Crystal record: Pb2V3O8 (C2/m)

This crystal was derived from Pb2Ti3O8 (C2/m; itself a constructed crystal) by replacing Ti by V.

The geometry is from r2SCAN (VASP, 520 eV cutoff) under symmetry constraints. Single-point runs followed with the hybrid HSE06 (VASP). Values from PBEsol (Quantum ESPRESSO) follow a separate relaxation.

Computing times, on virtual CPUs of a shared AMD EPYC server
Method | k-points | One run
r2SCAN (VASP) | 6×6×6 | not given
PBEsol (Quantum ESPRESSO) | 6×6×6 | 4.4 min on 16 CPUs
HSE06 (VASP) | 3×3×3 | not given
One run is the wall time to compute the 13-atom cell from scratch, at fixed geometry with those k-points, plus any analysis of its bands, orbitals and charges, which differs between methods.

Spin-orbit coupling is left out of the properties listed below, though the crystal holds Pb. The density of states is a broadened average over interpolated bands, and can be 20% or more from the value at the Fermi level itself. The spins were started parallel, and another order may lie lower.

Property | r2SCAN | HSE06 | PBEsol
Band gap (eV) | 0.50 | 2.27 | 0.00
Formation energy (eV/atom) | −2.256 | n/a | −2.044
Spin moment per atom (μB) | 0.23 | 0.23 | 0.23
Volume per atom (Å³) | 13.41 | n/a | 12.94
Density of states within 0.4 eV of E_F (states/eV per atom) | n/a | n/a | 0.57

In r2SCAN the valence edge is mainly V d and O p; the conduction edge is mainly V d. PBEsol+DMFT in the program w2dynamics has no result, as its self-consistent loop didn't settle.

At 0 K, the machine-learned potential SevenNet-l3i5 finds no imaginary vibration in a supercell of 26 atoms.

data_Pb2V3O8
_symmetry_space_group_name_H-M 'C2/m'
_symmetry_Int_Tables_number 12
_cell_length_a 12.282
_cell_length_b 6.097
_cell_length_c 4.965
_cell_angle_alpha 90
_cell_angle_beta 110.31
_cell_angle_gamma 90
loop_
_atom_site_label
_atom_site_fract_x
_atom_site_fract_y
_atom_site_fract_z
O1 0.0875 0 0.3888
O2 0.4033 0 0.5331
O3 0.4108 0.275 0.114
V1 0 0 0
V2 0 0.2619 0.5
Pb1 0.7061 0 0.1671